Relaxed point defects in Zn3P2O8 (P21/c)

Each is one defect in a periodic cell, named by the atoms that it adds and removes. Nearby atoms may have rearranged, and its site needn't be the most stable one. Unless it was free, the lattice is the bulk crystal's, which may come from another functional.

Zn in place of one O atom (O63P16Zn25, charge -4), loosely relaxed in r2SCAN:
104
Lattice="-4.8675 0 -8.0273 8.2706 -9.1374 0.0032 -8.2706 -9.1374 -0.0032" pbc="T T T"
Zn -1.459 -11.787 -7.758
Zn -9.849 -11.535 -7.818
Zn -10.817 -8.167 -7.545
O -5.505 -1.713 -7.479
O -3.104 -10.27 -7.375
O -11.338 -10.079 -7.381
O -1.995 -6.079 -7.424
O -1.856 -15.406 -7.316
O -5.589 -10.814 -7.254
O -3.778 -13.831 -7.246
Zn -5.481 -3.652 -7.235
O -0.424 -10.322 -7.024
O -8.631 -10.108 -7.033
O -4.1 -4.87 -6.819
Zn -5.421 -12.787 -6.703
P -4.404 -1.039 -6.601
P -2.532 -14.306 -6.477
P -4.349 -10.288 -6.479
O -7.349 -6.563 -6.533
O 0.95 -6.615 -6.458
P -2.661 -5.08 -6.457
O -7.394 -13.159 -6.364
O -1.565 -13.111 -6.361
O -1.864 -3.754 -6.42
O 3.511 -8.746 -6.263
O -4.543 -8.913 -5.905
O -6.861 -4.108 -5.923
P -0.6 -9.86 -5.561
P -8.873 -9.647 -5.585
O -9.782 -8.404 -5.576
P 1.111 -5.335 -5.604
O -1.281 -8.506 -5.497
O -4.197 -11.399 -5.405
P -7.105 -5.522 -5.444
O -4.232 -1.958 -5.415
Zn 1.992 -8.082 -5.263
O -5.683 -14.378 -5.205
Zn -6.029 -8.016 -5.209
O -2.878 -14.826 -5.088
O 0.83 -9.83 -5.026
O -2.655 -5.645 -5.002
O -7.527 -9.275 -4.94
O -9.486 -10.781 -4.759
O -1.384 -10.908 -4.742
O -5.892 -6.133 -4.68
O -0.077 -14.585 -4.521
O 0.066 -5.389 -4.476
Zn -0.567 -3.505 -4.426
Zn -0.572 -12.672 -4.339
Zn -1.487 -7.048 -4.268
Zn -1.553 -16.059 -4.151
Zn -3.269 -2.135 -3.795
Zn -3.351 -11.434 -3.653
Zn -4.222 -5.542 -3.637
Zn -4.716 -15.057 -3.529
O -7.11 -11.981 -3.463
O -4.81 -3.619 -3.492
O 1.007 -11.978 -3.252
O -5.634 -8.766 -3.286
O -3.583 -7.414 -3.289
O -4.795 -12.994 -3.108
Zn -7.038 -10.06 -3.074
O -3.114 -16.488 -3.03
Zn 1.01 -9.948 -2.978
Zn 2.215 -7.897 -2.997
O -2.054 -3.542 -3.013
O -2.057 -12.787 -2.907
P 2.229 -12.651 -2.566
O -3.462 -9.814 -2.533
O 5.243 -9.841 -2.512
P 4.32 -8.553 -2.479
P -4.308 -8.535 -2.546
O -0.851 -7.081 -2.49
O -0.535 -16.1 -2.433
P -6.076 -12.511 -2.405
O 1.915 -14.086 -2.176
O -8.354 -9.422 -1.907
O -0.663 -9.543 -1.823
O -5.73 -11.245 -1.602
O -3.371 -5.204 -1.649
P -2.351 -4.035 -1.564
O 1.585 -4.395 -1.489
P -0.383 -17.181 -1.353
P -2.313 -13.16 -1.413
O 2.535 -11.743 -1.396
O -3.163 -14.397 -1.276
P -0.768 -8.056 -1.342
Zn 1.855 -6.296 -1.261
O -4.638 -8.085 -1.108
Zn 0.514 -14.65 -1.043
O 4.165 -8.415 -0.863
O -1.107 -4.51 -0.874
O -3.023 -11.947 -0.787
Zn 2.027 -8.999 -0.829
O -2.984 -2.872 -0.782
O -0.936 -13.362 -0.748
O 0.783 -16.561 -0.529
Zn -2.214 -10.178 -0.492
O 6.652 -8.205 -0.471
O -2.079 -8.134 -0.523
Zn 5.908 -10.073 -0.447
O 0.371 -7.631 -0.407
Zn -3.407 -6.633 -0.265
Zn 4.797 -6.761 -0.08

Zn in place of one O atom (O63P16Zn25, charge +3, atomic moments summing to 0.6 μB), loosely relaxed in r2SCAN:
104
Lattice="-4.8675 0 -8.0273 8.2706 -9.1374 0.0032 -8.2706 -9.1374 -0.0032" pbc="T T T"
Zn -9.539 -11.745 -7.873
Zn -1.25 -11.844 -7.7
O -3.156 -10.079 -7.723
Zn -10.737 -8.082 -7.657
Zn -2.623 -8.119 -7.523
O -1.866 -15.341 -7.355
O -11.558 -9.81 -7.362
O -5.566 -10.803 -7.271
O -2.019 -6.151 -7.35
O -5.597 -1.743 -7.26
O -3.822 -13.857 -7.233
Zn -5.416 -12.737 -7.075
O -8.641 -10.162 -7.089
O -0.304 -10.234 -7.091
O -3.911 -4.618 -7.134
Zn -5.618 -3.669 -7.095
O 0.978 -6.405 -6.832
P -4.282 -10.18 -6.647
O -7.371 -6.574 -6.613
P -2.543 -14.275 -6.477
Zn 2.083 -8.068 -6.528
P -4.531 -0.9 -6.529
P -2.601 -5.041 -6.445
O -1.633 -3.848 -6.377
O -1.614 -13.066 -6.273
O -4.515 -8.724 -6.232
O -6.697 -13.311 -5.795
O -1.534 -8.472 -5.765
O -6.89 -4.173 -5.805
P -0.506 -9.634 -5.685
O -9.764 -8.416 -5.665
P -8.887 -9.679 -5.632
O -3.865 -11.119 -5.546
P 1.14 -5.595 -5.526
P -7.149 -5.644 -5.434
O 0.859 -8.995 -5.267
O -2.91 -14.883 -5.105
O 3.914 -10.394 -5.088
Zn -5.967 -8.179 -5.126
O -7.532 -9.359 -4.96
O -2.878 -5.603 -5.048
O -9.543 -10.796 -4.801
O 2.229 -6.466 -4.775
O -0.954 -10.694 -4.706
O -5.916 -6.278 -4.723
O -0.143 -5.543 -4.7
O -0.098 -14.679 -4.497
Zn -0.526 -3.543 -4.456
Zn -0.34 -12.59 -4.4
Zn -1.544 -16.128 -4.297
Zn -1.806 -7.127 -4.336
Zn -3.208 -11.298 -3.776
Zn -3.176 -2.062 -3.776
Zn 1.304 -7.857 -3.681
Zn -4.313 -14.766 -3.635
Zn -4.355 -5.653 -3.581
O -4.666 -3.606 -3.579
O -4.724 -12.786 -3.486
O -3.569 -7.54 -3.362
O -7.191 -12.082 -3.342
O -5.536 -9.038 -3.269
O 4.415 -7.538 -3.283
O 1.153 -12.018 -3.156
Zn -7.13 -10.156 -3.111
O -1.91 -12.603 -3.033
O -1.937 -3.471 -2.993
O -0.483 -7.468 -2.9
O 2.48 -9.047 -2.715
P -5.983 -12.721 -2.594
P 2.403 -12.732 -2.619
O -0.917 -16.321 -2.5
P -4.245 -8.644 -2.528
O -3.338 -9.883 -2.385
O 2.153 -14.205 -2.261
O 4.852 -9.839 -2.3
P 3.926 -8.603 -2.322
O 2.009 -5.065 -2.256
O -8.443 -9.554 -1.89
O -3.163 -5.302 -1.759
O -3.153 -14.356 -1.747
Zn 1.392 -10.447 -1.733
O -0.345 -9.663 -1.69
P -2.195 -13.154 -1.628
P -2.223 -4.098 -1.623
P -0.538 -8.157 -1.501
P -0.5 -17.285 -1.424
O 2.708 -11.896 -1.353
O -5.793 -11.834 -1.373
Zn 0.71 -14.684 -1.106
O -4.574 -8.066 -1.138
O -0.879 -13.547 -0.929
O 3.792 -8.039 -0.887
Zn 0.756 -5.541 -0.911
O -0.92 -4.532 -0.922
O -1.865 -8.025 -0.782
O 0.646 -7.485 -0.754
O -2.831 -12.071 -0.734
O -2.829 -3.032 -0.688
O 0.65 -16.584 -0.63
Zn 5.964 -10.255 -0.576
Zn -2.21 -10.13 -0.518
O 6.598 -8.378 -0.399
Zn -3.355 -6.638 -0.309
Zn 4.63 -6.384 -0.304

Zn in place of one O atom (O63P16Zn25, charge -1, atomic moments summing to 0.7 μB), loosely relaxed in r2SCAN:
104
Lattice="-4.8675 0 -8.0273 8.2706 -9.1374 0.0032 -8.2706 -9.1374 -0.0032" pbc="T T T"
Zn -9.694 -11.691 -7.721
Zn -1.737 -11.616 -7.669
Zn -2.53 -8.138 -7.587
O -11.191 -10.177 -7.461
O -3.106 -10.052 -7.455
Zn -10.895 -8.117 -7.473
O -5.4 -1.723 -7.452
O -1.958 -6.202 -7.293
O -1.895 -15.327 -7.245
O -3.83 -13.769 -7.208
O -5.533 -10.783 -7.054
O -0.37 -10.344 -7.129
O -4.058 -4.949 -7.096
Zn -5.525 -3.63 -7.129
O -8.546 -10.155 -6.95
Zn -5.5 -12.714 -6.801
O 1.084 -6.382 -6.7
P -4.227 -1.086 -6.64
O -7.337 -6.645 -6.532
P -2.598 -14.246 -6.417
O -7.599 -12.984 -6.4
P -4.26 -10.13 -6.435
P -2.691 -5.171 -6.419
O -1.685 -12.996 -6.253
O 3.806 -8.731 -6.349
O -1.947 -3.848 -6.263
O -4.536 -8.678 -6.054
O -6.861 -4.21 -5.896
Zn 2.252 -7.745 -5.777
P -0.353 -9.691 -5.737
O -1.305 -8.468 -5.745
P 0.996 -5.177 -5.728
O -9.764 -8.405 -5.588
P -8.856 -9.646 -5.531
O 1.091 -9.312 -5.487
P -7.156 -5.629 -5.42
O -4.132 -1.937 -5.396
O -3.853 -11.047 -5.308
O -5.834 -14.063 -5.237
O -3.001 -14.817 -5.046
Zn -5.975 -8.122 -4.957
O -2.903 -5.772 -5.01
O -7.532 -9.294 -4.815
O -9.505 -10.758 -4.693
O -0.062 -5.469 -4.66
O -0.166 -14.66 -4.563
O -0.788 -10.683 -4.637
O -5.981 -6.219 -4.583
Zn -0.588 -12.715 -4.465
Zn -0.599 -3.5 -4.47
Zn -1.561 -7.061 -4.371
Zn -1.712 -16.108 -4.16
Zn -4.909 -15.373 -4.018
Zn -3.245 -2.156 -3.729
Zn -3.348 -11.289 -3.496
Zn 2.033 -8.343 -3.464
Zn -4.32 -5.635 -3.508
O -4.721 -3.672 -3.44
O 1.059 -12.201 -3.288
O -7.186 -12.128 -3.292
O -4.708 -12.625 -3.215
O -3.678 -7.5 -3.244
O -5.607 -9.03 -3.095
O 4.837 -7.513 -3.107
Zn 0.69 -10.33 -3.022
Zn -7.16 -10.223 -3.024
O -1.995 -3.585 -3.026
O -1.922 -12.585 -2.939
O -0.687 -7.411 -2.726
O -0.738 -16.186 -2.481
P -6.009 -12.833 -2.502
P 2.309 -12.719 -2.526
P 4.063 -8.667 -2.391
P -4.309 -8.588 -2.381
O 1.992 -5.224 -2.43
O 5.012 -9.915 -2.302
O -3.367 -9.789 -2.257
O 2.072 -14.155 -2.056
O -8.44 -9.478 -1.856
O -0.463 -9.712 -1.602
O -3.151 -5.331 -1.643
P -2.208 -4.115 -1.591
O -3.11 -14.333 -1.525
P -2.256 -13.088 -1.506
P -0.474 -17.203 -1.384
O 2.536 -11.719 -1.416
P -0.591 -8.182 -1.423
O -6.052 -12.253 -1.101
Zn 0.563 -14.621 -1.003
O -4.628 -8.045 -0.976
Zn 0.768 -5.636 -1
O -0.862 -4.536 -0.972
O 3.841 -8.152 -0.909
O -0.92 -13.357 -0.765
O -2.974 -11.929 -0.792
O 0.68 -7.584 -0.737
O -2.771 -3.019 -0.704
O 0.701 -16.544 -0.607
Zn 6.051 -10.23 -0.479
O 6.559 -8.239 -0.458
O -1.837 -8.079 -0.546
Zn 5.055 -6.71 -0.382
Zn -2.182 -10.142 -0.333
Zn -3.375 -6.671 -0.202

Zn in place of one O atom (O63P16Zn25, charge -3, atomic moments summing to 0.7 μB), loosely relaxed in r2SCAN:
104
Lattice="-4.8675 0 -8.0273 8.2706 -9.1374 0.0032 -8.2706 -9.1374 -0.0032" pbc="T T T"
Zn -9.835 -11.529 -7.825
Zn -1.43 -11.761 -7.721
Zn -10.816 -8.149 -7.535
O -2.006 -6.09 -7.485
O -11.33 -10.065 -7.369
O -5.495 -1.71 -7.429
O -1.871 -15.389 -7.29
O -5.554 -10.804 -7.274
O -3.067 -10.264 -7.347
O -3.795 -13.825 -7.224
Zn -5.493 -3.66 -7.207
O -0.35 -10.282 -7.012
O -8.612 -10.111 -7.022
O -4.08 -4.865 -6.892
Zn -5.416 -12.767 -6.754
P -4.375 -1.051 -6.564
P -2.546 -14.29 -6.452
P -4.332 -10.273 -6.473
O -7.36 -6.565 -6.524
O 0.9 -6.615 -6.462
P -2.652 -5.084 -6.501
O -1.83 -3.777 -6.453
O -7.327 -13.158 -6.351
O -1.582 -13.092 -6.33
O 3.545 -8.759 -6.181
O -4.547 -8.89 -5.924
O -6.872 -4.109 -5.902
P -0.586 -9.804 -5.561
P -8.871 -9.651 -5.576
O -9.782 -8.407 -5.576
P 1.115 -5.339 -5.59
O -1.322 -8.483 -5.537
Zn 1.949 -8.034 -5.454
O -4.189 -11.373 -5.391
P -7.11 -5.53 -5.433
O -4.191 -1.989 -5.398
O -5.683 -14.511 -5.192
Zn -6.035 -8.028 -5.184
O -2.887 -14.809 -5.057
O 0.834 -9.66 -4.97
O -2.678 -5.648 -5.046
O -7.537 -9.271 -4.91
O -9.492 -10.787 -4.757
O -1.314 -10.879 -4.738
O -5.888 -6.137 -4.681
O -0.077 -14.599 -4.502
O 0.059 -5.372 -4.48
Zn -0.557 -3.495 -4.403
Zn -0.572 -12.678 -4.341
Zn -1.593 -7.071 -4.27
Zn -1.523 -16.068 -4.162
Zn -3.254 -2.157 -3.766
Zn -3.353 -11.404 -3.643
Zn -4.228 -5.537 -3.642
Zn -4.613 -14.993 -3.523
O -7.101 -11.936 -3.491
O -4.797 -3.621 -3.463
O -5.642 -8.751 -3.256
O -3.584 -7.41 -3.287
O 1.023 -11.993 -3.246
O -3.112 -16.504 -3.059
O -4.797 -12.969 -3.133
Zn 2.2 -7.892 -3.058
Zn -7.063 -10.028 -3.026
O -2.038 -3.555 -2.99
O -2.06 -12.765 -2.92
Zn 1.005 -10.01 -2.931
P 4.323 -8.586 -2.563
P 2.238 -12.668 -2.541
O 5.261 -9.854 -2.475
O -3.465 -9.801 -2.509
P -4.31 -8.524 -2.527
O -0.816 -7.122 -2.546
O -0.561 -16.118 -2.405
P -6.084 -12.492 -2.435
O 1.918 -14.106 -2.168
O -0.681 -9.572 -1.839
O -8.397 -9.435 -1.842
O -5.744 -11.251 -1.594
O -3.369 -5.217 -1.646
O 1.55 -4.398 -1.567
P -2.344 -4.059 -1.548
P -2.317 -13.163 -1.432
O 2.533 -11.773 -1.357
P -0.753 -8.081 -1.382
P -0.431 -17.182 -1.312
O -3.174 -14.406 -1.324
Zn 1.764 -6.268 -1.285
O -4.627 -8.062 -1.088
Zn 0.521 -14.662 -1.031
O 4.008 -8.354 -0.98
Zn 2.024 -9.095 -0.87
O -0.945 -13.385 -0.767
O -3.019 -11.958 -0.783
O -1.109 -4.538 -0.847
O -2.974 -2.891 -0.759
O 0.719 -16.566 -0.463
Zn -2.216 -10.176 -0.475
Zn 5.989 -10.138 -0.465
O -2.032 -8.112 -0.524
O 0.445 -7.667 -0.496
O 6.577 -8.209 -0.448
Zn -3.397 -6.627 -0.249
Zn 4.763 -6.77 -0.11

Zn in place of one P atom (O64P15Zn25, charge -3), loosely relaxed in r2SCAN:
104
Lattice="-4.8675 0 -8.0273 8.2706 -9.1374 0.0032 -8.2706 -9.1374 -0.0032" pbc="T T T"
Zn -9.777 -11.56 -8.018
Zn -1.657 -11.491 -7.622
Zn -10.88 -8.105 -7.633
O -11.318 -10.103 -7.539
Zn -2.626 -8.093 -7.541
O -5.495 -1.671 -7.454
O -1.973 -15.269 -7.422
O -3.094 -10.03 -7.327
O -3.858 -4.76 -7.285
O -1.88 -6.261 -7.239
Zn -5.413 -3.608 -7.17
O -3.9 -13.76 -7
O -5.474 -10.901 -6.959
O -8.595 -10.196 -6.982
O -0.284 -10.138 -7.019
P -4.297 -1.084 -6.651
O 0.816 -6.888 -6.56
O -7.348 -6.474 -6.601
P -2.564 -5.092 -6.529
O -1.667 -3.83 -6.5
P -2.54 -14.223 -6.441
O -1.605 -12.995 -6.378
P -4.297 -10.086 -6.344
O -6.901 -13.574 -6.193
O 3.704 -8.791 -6.187
O -4.673 -8.62 -6.127
O -6.732 -4.093 -5.921
Zn -5.219 -12.671 -5.807
O -9.839 -8.344 -5.797
P -0.553 -9.681 -5.557
P -8.945 -9.607 -5.598
O -1.489 -8.458 -5.59
P 1.053 -5.77 -5.544
P -7.1 -5.491 -5.463
O -4.129 -2.084 -5.523
O -2.743 -14.843 -5.069
O -3.924 -10.82 -5.093
Zn 2.331 -8.184 -5.059
O -2.897 -5.536 -5.088
Zn -6.096 -8.094 -4.972
O 0.779 -9.312 -4.867
O -7.685 -9.164 -4.87
O -1.119 -10.819 -4.758
O -9.718 -10.65 -4.8
O 2.231 -6.322 -4.701
O -5.936 -6.158 -4.667
O -0.201 -5.554 -4.659
Zn -0.593 -3.47 -4.684
O -0.072 -14.501 -4.571
Zn -1.601 -16.171 -4.295
Zn -0.711 -12.659 -4.307
Zn -1.671 -6.999 -4.251
O -4.657 -13.09 -4.03
O -7.374 -11.873 -3.83
Zn -3.222 -2.126 -3.817
Zn -4.318 -5.527 -3.601
O -4.737 -3.595 -3.395
Zn -4.463 -14.853 -3.298
O 1.083 -12.056 -3.283
O -3.601 -7.367 -3.309
Zn -3.882 -11.477 -3.18
O 2.689 -9.026 -3.161
O -5.588 -8.844 -3.165
O 4.657 -7.529 -3.247
O -2.007 -3.546 -3.07
Zn 1.064 -10.138 -3.015
O -2.11 -12.574 -2.917
Zn -6.264 -12.976 -2.794
Zn -6.884 -10.358 -2.779
O -0.652 -16.314 -2.682
P 2.285 -12.637 -2.486
P -4.237 -8.514 -2.49
O -0.778 -7.246 -2.528
O 4.917 -9.887 -2.392
O -3.304 -9.7 -2.417
P 3.997 -8.654 -2.442
O 2.031 -14.065 -2.027
O 2.337 -5.498 -1.97
O -8.36 -9.525 -1.854
O -5.447 -11.42 -1.801
O -0.244 -9.636 -1.745
O -3.151 -5.259 -1.64
P -2.219 -4.034 -1.629
P -0.476 -17.242 -1.502
O -3.084 -14.4 -1.515
P -2.186 -13.143 -1.484
O 2.524 -11.63 -1.372
P -0.579 -8.196 -1.351
Zn 0.677 -5.684 -1.212
O -4.568 -7.984 -1.065
O -0.81 -13.451 -0.979
O 3.705 -8.172 -1.007
O -0.861 -4.442 -1.003
Zn 0.664 -14.603 -0.785
O -2.796 -2.924 -0.755
O 6.48 -8.225 -0.692
O 0.631 -16.55 -0.634
O -2.851 -12.042 -0.63
O 0.6 -7.555 -0.572
Zn 6.015 -10.153 -0.484
O -1.831 -8.309 -0.467
Zn 4.933 -6.721 -0.277
Zn -2.083 -10.283 -0.153
Zn -3.391 -6.631 -0.239

Zn in place of one P atom (O64P15Zn25, charge -2, atomic moments summing to 0.9 μB), loosely relaxed in r2SCAN:
104
Lattice="-4.8675 0 -8.0273 8.2706 -9.1374 0.0032 -8.2706 -9.1374 -0.0032" pbc="T T T"
Zn -9.776 -11.553 -8.006
Zn -1.625 -11.505 -7.64
O -11.302 -10.106 -7.556
Zn -10.883 -8.099 -7.609
Zn -2.593 -8.124 -7.53
O -1.966 -15.289 -7.372
O -5.481 -1.67 -7.447
O -3.081 -10.051 -7.317
O -1.892 -6.262 -7.263
O -3.86 -4.762 -7.278
Zn -5.423 -3.603 -7.152
O -3.912 -13.78 -7.018
O -5.477 -10.893 -7.003
O -8.581 -10.193 -6.989
O -0.279 -10.145 -7.018
P -4.277 -1.086 -6.654
O 0.812 -6.843 -6.561
O -7.343 -6.493 -6.578
P -2.562 -5.102 -6.528
O -1.661 -3.842 -6.507
P -2.553 -14.227 -6.43
O -1.632 -12.992 -6.369
P -4.299 -10.101 -6.36
O 3.732 -8.789 -6.193
O -6.915 -13.529 -6.139
O -4.656 -8.639 -6.114
Zn -5.199 -12.665 -5.916
O -6.746 -4.1 -5.915
O -9.822 -8.373 -5.76
P -0.549 -9.681 -5.559
P -8.915 -9.626 -5.591
O -1.482 -8.453 -5.598
P 1.057 -5.751 -5.528
O -4.092 -2.086 -5.53
P -7.108 -5.496 -5.448
O -3.963 -10.885 -5.117
Zn 2.339 -8.192 -5.077
O -2.884 -5.553 -5.089
O -2.785 -14.82 -5.04
Zn -6.087 -8.083 -4.984
O 0.783 -9.31 -4.872
O -7.645 -9.202 -4.864
O -9.662 -10.698 -4.798
O -1.126 -10.809 -4.749
O 2.243 -6.322 -4.704
Zn -0.617 -3.49 -4.694
O -0.093 -14.507 -4.569
O -5.943 -6.155 -4.644
O -0.188 -5.538 -4.626
Zn -1.594 -16.164 -4.302
Zn -0.703 -12.649 -4.306
Zn -1.662 -7.009 -4.242
O -4.768 -13.08 -4.05
Zn -3.23 -2.133 -3.806
O -7.415 -11.864 -3.737
Zn -4.31 -5.527 -3.591
Zn -4.421 -14.866 -3.358
O -4.735 -3.596 -3.399
O 1.077 -12.062 -3.276
O 4.663 -7.533 -3.257
O -3.591 -7.376 -3.297
Zn -3.887 -11.453 -3.193
O 2.699 -9.031 -3.176
O -5.581 -8.84 -3.158
O -1.995 -3.545 -3.071
O -2.171 -12.59 -2.952
Zn 1.073 -10.139 -3.018
Zn -6.292 -12.965 -2.811
Zn -6.89 -10.284 -2.753
O -0.672 -16.301 -2.666
P 2.289 -12.634 -2.486
P 4.003 -8.659 -2.45
P -4.236 -8.507 -2.469
O -0.746 -7.239 -2.536
O 4.928 -9.887 -2.392
O -3.322 -9.712 -2.378
O 2.04 -14.06 -2.016
O 2.312 -5.444 -2.018
O -5.483 -11.458 -1.807
O -8.386 -9.518 -1.848
O -0.236 -9.634 -1.746
O -3.126 -5.265 -1.634
P -2.203 -4.033 -1.628
P -0.489 -17.23 -1.488
O -3.149 -14.393 -1.537
P -2.235 -13.146 -1.507
O 2.531 -11.622 -1.377
P -0.558 -8.189 -1.361
O -4.568 -7.969 -1.051
Zn 0.691 -5.681 -1.134
O -0.863 -13.471 -1.004
O 3.703 -8.163 -1.021
O -0.836 -4.423 -1.006
Zn 0.635 -14.599 -0.83
O -2.786 -2.924 -0.756
O 6.471 -8.212 -0.672
O 0.627 -16.544 -0.63
O -2.879 -12.035 -0.649
O 0.635 -7.555 -0.584
Zn 6.028 -10.153 -0.479
O -1.81 -8.284 -0.476
Zn 4.938 -6.724 -0.286
Zn -2.092 -10.261 -0.196
Zn -3.363 -6.635 -0.229

P in place of one O atom (O63P17Zn24, charge +1), loosely relaxed in r2SCAN:
104
Lattice="-4.8675 0 -8.0273 8.2706 -9.1374 0.0032 -8.2706 -9.1374 -0.0032" pbc="T T T"
Zn -9.686 -11.667 -7.83
Zn -1.619 -11.575 -7.767
Zn -2.639 -8.135 -7.576
O -11.154 -10.282 -7.518
O -3.051 -10.085 -7.452
O -5.407 -1.751 -7.522
O -5.497 -10.811 -7.393
O -1.75 -15.306 -7.295
Zn -10.37 -8.207 -7.279
O -1.95 -6.244 -7.297
O -3.833 -13.936 -7.209
O -3.918 -4.752 -7.197
Zn -5.511 -3.643 -7.091
O -0.331 -10.223 -6.971
Zn -5.379 -12.725 -6.918
O -8.516 -10.15 -6.931
P -4.231 -1.024 -6.811
P -4.389 -17.171 -6.666
P -4.32 -10.198 -6.581
O 0.951 -6.561 -6.62
P -2.498 -14.248 -6.485
O -7.295 -6.658 -6.545
P -2.607 -5.119 -6.479
O -1.661 -12.959 -6.373
O -1.699 -3.88 -6.41
O -4.596 -8.775 -6.118
O -6.878 -13.279 -5.904
O -6.81 -4.228 -5.872
P -0.63 -9.687 -5.552
O -1.531 -8.442 -5.648
O -4.119 -11.221 -5.469
P -8.739 -9.754 -5.457
P 1.096 -5.571 -5.463
O -9.57 -8.441 -5.445
P -7.107 -5.653 -5.422
O -4.207 -1.474 -5.37
O -2.814 -14.758 -5.059
Zn 2.178 -8.085 -5.121
O -2.912 -5.638 -5.06
Zn -5.961 -8.189 -4.951
O 0.698 -9.305 -4.867
O -9.509 -10.843 -4.712
O -1.276 -10.789 -4.709
O -7.409 -9.497 -4.748
O -0.11 -14.645 -4.55
O -5.945 -6.271 -4.588
O 2.232 -6.163 -4.588
O -0.209 -5.493 -4.65
Zn -0.559 -12.674 -4.457
Zn -0.563 -3.557 -4.441
Zn -1.657 -7.023 -4.261
Zn -1.569 -16.067 -4.163
Zn -3.231 -11.28 -3.753
Zn -3.259 -2.106 -3.805
Zn -4.312 -14.766 -3.623
Zn -4.32 -5.6 -3.562
O -4.735 -12.834 -3.505
O -4.749 -3.618 -3.53
O 1.067 -12.041 -3.404
O -7.221 -12.134 -3.343
O 2.687 -8.892 -3.275
O 4.719 -7.471 -3.296
O -3.588 -7.485 -3.242
O -5.577 -8.934 -3.066
Zn 1.176 -10.121 -3.01
O -2.038 -3.497 -2.994
O -1.991 -12.656 -2.941
Zn -7.02 -10.23 -2.793
P -5.978 -12.712 -2.604
P 2.273 -12.64 -2.622
O -0.699 -7.102 -2.589
P 3.985 -8.574 -2.503
O -0.692 -16.106 -2.373
O -3.336 -9.854 -2.368
O 4.853 -9.844 -2.399
P -4.227 -8.601 -2.409
O 1.993 -14.068 -2.143
O 2.056 -4.974 -2.053
O -0.225 -9.535 -1.885
O -8.482 -9.429 -1.848
O -3.229 -5.278 -1.673
O -3.207 -14.395 -1.596
P -2.32 -4.041 -1.585
P -2.3 -13.158 -1.514
O -5.736 -11.632 -1.549
O 2.496 -11.627 -1.509
P -0.525 -8.107 -1.457
P -0.724 -17.241 -1.365
Zn 0.543 -14.651 -1.09
O 3.626 -8.055 -1.096
Zn 0.582 -5.597 -1.066
O -4.496 -8.095 -0.968
O -0.999 -4.446 -0.899
O -0.985 -13.502 -0.789
O -2.966 -12.033 -0.702
O -2.965 -2.959 -0.71
O 6.238 -8.305 -0.623
O -1.809 -8.205 -0.609
O 0.635 -7.491 -0.62
Zn -2.223 -10.153 -0.427
Zn 5.892 -10.24 -0.448
Zn -3.21 -6.661 -0.275
O 0.261 -16.603 -0.248
Zn 4.758 -6.625 -0.21

P in place of one O atom (O63P17Zn24, charge +3), loosely relaxed in r2SCAN:
104
Lattice="-4.8675 0 -8.0273 8.2706 -9.1374 0.0032 -8.2706 -9.1374 -0.0032" pbc="T T T"
Zn -1.427 -11.714 -7.821
Zn -9.863 -11.578 -7.718
O -11.319 -10.156 -7.564
Zn -2.603 -8.248 -7.552
Zn -5.562 -12.889 -7.457
Zn -10.954 -8.123 -7.52
O -1.909 -15.361 -7.414
O -5.509 -1.729 -7.395
O -1.832 -6.284 -7.279
O -3.91 -13.904 -7.206
O -5.558 -10.961 -7.166
O -3.825 -4.823 -7.232
O -3.068 -10.344 -7.091
O -0.305 -10.147 -7.085
O -7.108 -14.684 -6.954
Zn -5.414 -3.656 -7.019
O -8.555 -10.257 -6.922
P -4.285 -1.138 -6.638
P -2.578 -14.302 -6.542
O -7.319 -6.694 -6.527
P -2.515 -5.156 -6.482
O -1.679 -13.049 -6.384
P -4.403 -10.339 -6.391
O -1.626 -3.897 -6.411
O 3.752 -8.828 -6.193
O -4.652 -8.947 -5.895
O -6.871 -4.219 -5.93
P -0.524 -9.629 -5.666
O -9.812 -8.447 -5.684
O -1.521 -8.448 -5.656
P -8.923 -9.691 -5.532
P 1.335 -5.402 -5.468
O -4.051 -2.13 -5.514
O -6.169 -13.044 -5.419
P -7.098 -5.647 -5.443
O -2.804 -14.927 -5.148
O -4.3 -11.33 -5.01
Zn 2.427 -8.25 -5.003
Zn -6.082 -8.113 -4.974
O -2.807 -5.638 -5.039
O 0.762 -9.251 -4.936
O -1.127 -10.795 -4.83
O -7.638 -9.286 -4.772
O 2.372 -6.328 -4.843
O -9.613 -10.775 -4.704
O -5.876 -6.207 -4.661
Zn -0.496 -12.745 -4.612
O 0.091 -5.249 -4.644
O -0.073 -14.692 -4.528
P -4.942 -12.706 -4.376
Zn -0.75 -3.503 -4.395
Zn -1.503 -16.182 -4.292
Zn -1.84 -7.13 -4.169
Zn -3.318 -2.112 -3.728
Zn -4.123 -14.852 -3.635
Zn -2.568 -10.738 -3.626
Zn -4.334 -5.534 -3.506
O 1.035 -12.074 -3.384
O -4.746 -3.561 -3.423
O 4.645 -7.566 -3.263
O -3.706 -7.482 -3.275
O -2.154 -12.583 -3.155
O 2.674 -9.037 -3.164
O -7.512 -11.865 -3.059
O -5.694 -8.946 -3.078
Zn 1.099 -10.164 -3.011
Zn -7.368 -9.92 -2.857
O -2.067 -3.533 -2.939
P 2.245 -12.633 -2.568
P -6.189 -12.487 -2.59
O -0.718 -7.161 -2.611
O -0.86 -16.188 -2.468
P -4.369 -8.559 -2.401
P 3.967 -8.642 -2.408
O 4.869 -9.885 -2.283
O -3.412 -9.772 -2.299
O 1.964 -4.841 -2.301
O 2.054 -14.094 -2.162
O -0.342 -9.605 -1.908
O -3.28 -14.317 -1.764
P -2.307 -13.121 -1.715
O -8.817 -9.464 -1.728
O -5.498 -11.67 -1.553
O -3.201 -5.333 -1.624
P -0.559 -8.151 -1.453
P -2.291 -4.095 -1.522
O 2.379 -11.653 -1.406
P -0.731 -17.14 -1.28
Zn 0.604 -14.818 -1.263
O -0.906 -13.554 -1.227
Zn 0.65 -5.638 -1.084
O -4.616 -8.082 -0.975
O 3.619 -8.087 -1.017
O -0.945 -4.478 -0.868
O -2.769 -12.047 -0.724
O 0.668 -7.586 -0.656
O -2.937 -3.002 -0.656
O 0.55 -16.621 -0.567
O -1.809 -8.221 -0.559
Zn 6.056 -10.212 -0.507
O 6.304 -8.027 -0.365
Zn -2.311 -10.117 -0.345
Zn 4.844 -6.565 -0.252
Zn -3.378 -6.692 -0.195
